Relaxed structures: P63/mmc Hf(10-10) on P4/nmm HfSiS(001)

3 cells of Hf(10-10) on 4 of HfSiS(001), with [0001] along [110]; the film is strained by +4.1% and −1.0% in the plane and −1.2% along its normal. The learned potential PET-MAD placed the film on the substrate, for up to three pairs of terminations. DFT then relaxed up to 6 Å on each side of the interface, with the rest of the substrate held and the rest of the film rigid, and the same atoms of each slab alone.

The interface (Hf46S16Si16), relaxed in r2SCAN+rVV10:
78
Lattice="3.5148 3.5148 0 -7.0297 7.0297 0 0 0 40.96" pbc="T T F"
S -1.758 3.517 6.787
S 1.757 3.517 6.787
S -5.273 7.032 6.787
S -1.758 7.032 6.787
Hf 0 1.759 7.762
Hf -3.515 5.274 7.762
Hf 0 5.274 7.762
Hf -3.515 8.789 7.762
Si -1.759 1.759 9.874
Si 1.756 1.758 9.874
Si -0.003 3.516 9.874
Si 3.511 3.516 9.874
Si -5.274 5.273 9.874
Si -1.759 5.273 9.874
Si -3.518 7.031 9.874
Si -0.003 7.031 9.874
Hf -1.757 3.515 11.998
Hf 1.757 3.515 11.998
Hf -5.272 7.03 11.998
Hf -1.757 7.03 11.998
S 0 1.757 12.887
S -3.515 5.272 12.887
S 0 5.272 12.887
S -3.515 8.787 12.887
S -1.757 3.515 14.82
S 1.757 3.515 14.82
S -5.272 7.03 14.82
S -1.757 7.03 14.82
Hf 0 1.757 15.709
Hf -3.515 5.272 15.709
Hf 0 5.272 15.709
Hf -3.515 8.787 15.709
Si -5.272 5.272 17.839
Si -3.515 7.03 17.834
Si -1.757 1.757 17.902
Si 1.757 1.768 17.867
Si -3.504 3.51 17.869
Si 0 3.515 17.906
Si 3.505 3.52 17.869
Si -1.757 5.261 17.867
Hf -5.26 7.02 19.935
Hf -1.769 7.039 19.935
Hf -1.768 3.542 20.036
Hf 1.768 3.487 20.036
S -3.585 5.317 20.912
S -3.444 8.742 20.911
S 0.02 1.659 21.094
S -0.02 5.37 21.095
Hf 0.001 3.514 22.944
Hf -2.166 5.713 22.904
Hf -4.861 8.345 22.904
Hf -5.272 5.271 23.122
Hf -2.923 2.931 23.485
Hf 2.926 4.096 23.483
Hf -3.513 7.029 25.316
Hf 1.143 2.347 25.495
Hf -1.141 4.682 25.495
Hf -1.756 1.757 26.249
Hf -4.115 4.131 26.161
Hf -2.912 9.927 26.161
Hf 0.001 3.514 28.125
Hf -2.342 5.857 28.125
Hf -4.685 8.201 28.125
Hf -0.584 0.585 28.973
Hf -2.927 2.929 28.973
Hf -5.27 5.272 28.973
Hf 1.168 2.341 30.845
Hf -1.175 4.684 30.845
Hf -3.518 7.027 30.845
Hf -1.757 1.756 31.707
Hf -4.1 4.099 31.707
Hf -6.443 6.442 31.707
Hf -0.001 3.516 33.508
Hf -2.344 5.859 33.508
Hf -4.687 8.202 33.508
Hf -0.582 0.587 34.335
Hf -2.925 2.93 34.335
Hf -5.268 5.274 34.335

The strained slab of P63/mmc Hf(10-10) alone (Hf30), relaxed in r2SCAN+rVV10:
30
Lattice="3.5148 3.5148 0 -7.0297 7.0297 0 0 0 25.6" pbc="T T F"
Hf 0.001 3.512 7.015
Hf -2.344 5.857 7.012
Hf -4.689 8.201 7.013
Hf 2.929 4.098 7.809
Hf 0.584 6.442 7.81
Hf -1.759 8.786 7.811
Hf 1.171 2.34 9.651
Hf -1.173 4.684 9.65
Hf -3.517 7.027 9.651
Hf 1.756 5.269 10.476
Hf -0.587 7.612 10.477
Hf -2.93 9.956 10.477
Hf -0.001 3.512 12.378
Hf -2.344 5.856 12.378
Hf -4.688 8.199 12.378
Hf 2.929 4.098 13.226
Hf 0.586 6.442 13.226
Hf -1.757 8.785 13.226
Hf 1.166 2.339 15.098
Hf -1.177 4.682 15.098
Hf -3.521 7.025 15.098
Hf 1.756 5.269 15.96
Hf -0.587 7.612 15.96
Hf -2.93 9.955 15.96
Hf -0.003 3.514 17.76
Hf -2.346 5.857 17.76
Hf -4.689 8.2 17.76
Hf -0.584 0.585 18.588
Hf -2.927 2.928 18.588
Hf -5.271 5.272 18.588
